Relaxed crystal structures

MnB2O4 (I-42d), relaxed in r2SCAN+U:
{"group": "I-42d", "cell": {"a": 3.489, "c": 18.789}, "sites": [["Mn", "4a", 0, 0, 0], ["B", "8d", 0.259, 0.25, 0.125], ["O", "8c", 0, 0, 0.1696], ["O", "8c", 0, 0, 0.3294]]}
